Relaxed structures: Fm-3m NaF(100) on Fm-3m NaI(100)

2 cells of NaF(100) on 1 of NaI(100), with [010] along [011]; the film is strained by −0.7% and −0.7% in the plane and +0.5% along its normal. The learned potential PET-MAD placed the film on the substrate, for up to three pairs of terminations. DFT then relaxed up to 6 Å on each side of the interface, with the rest of the substrate held and the rest of the film rigid, and the same atoms of each slab alone.

The interface (16 F, 6 I and 22 Na atoms), relaxed in r2SCAN+rVV10:
44
Lattice="4.512 0 0 0 4.512 0 0 0 50.4" pbc="T T F"
I 0.006 4.511 7.692
Na 2.263 2.256 7.866
Na 0.012 0.005 10.902
I 2.259 2.257 10.968
I 0 0 14.125
Na 2.256 2.256 14.125
Na 0 0 17.316
I 2.256 2.256 17.316
I 0.01 0.016 20.54
Na 2.265 2.272 20.48
I 2.275 2.286 23.658
Na 0.022 0.033 23.8
F 0.031 0.047 26.236
Na 2.287 0.051 26.562
Na 0.033 2.304 26.563
F 2.289 2.307 26.858
Na 0.033 0.052 28.897
F 2.289 0.052 28.931
F 0.034 2.308 28.931
Na 2.29 2.308 29.003
F 0.034 0.053 31.222
Na 2.29 0.054 31.233
Na 0.034 2.309 31.233
F 2.29 2.31 31.265
Na 0.034 0.054 33.535
F 2.29 0.054 33.535
F 0.034 2.31 33.535
Na 2.29 2.31 33.535
F 0.034 0.054 35.819
Na 2.29 0.054 35.819
Na 0.034 2.31 35.819
F 2.29 2.31 35.819
Na 0.034 0.054 38.103
F 2.29 0.054 38.103
F 0.034 2.31 38.103
Na 2.29 2.31 38.103
F 0.041 0.058 40.397
Na 2.296 0.057 40.403
Na 0.04 2.313 40.403
F 2.297 2.314 40.397
Na 0.034 0.052 42.683
F 2.291 0.053 42.719
F 0.035 2.309 42.719
Na 2.29 2.308 42.683

The strained slab of Fm-3m NaF(100) alone (16 F and 16 Na atoms), relaxed in r2SCAN+rVV10:
32
Lattice="4.512 0 0 0 4.512 0 0 0 30.24" pbc="T T F"
F 0.036 0.06 7.086
Na 2.292 0.061 7.102
Na 0.035 2.317 7.102
F 2.292 2.317 7.086
Na 0.035 0.061 9.388
F 2.291 0.061 9.393
F 0.036 2.317 9.393
Na 2.291 2.317 9.39
F 0.036 0.062 11.688
Na 2.292 0.062 11.689
Na 0.037 2.318 11.689
F 2.292 2.318 11.688
Na 0.037 0.063 13.984
F 2.293 0.063 13.984
F 0.037 2.319 13.984
Na 2.293 2.319 13.984
F 0.037 0.063 16.269
Na 2.293 0.063 16.269
Na 0.037 2.319 16.269
F 2.293 2.319 16.269
Na 0.037 0.063 18.553
F 2.293 0.063 18.553
F 0.037 2.319 18.553
Na 2.293 2.319 18.553
F 0.043 0.066 20.846
F 2.299 2.322 20.846
Na 2.299 0.066 20.853
Na 0.043 2.322 20.853
Na 0.037 0.061 23.133
Na 2.293 2.317 23.133
F 2.293 0.062 23.169
F 0.037 2.318 23.169
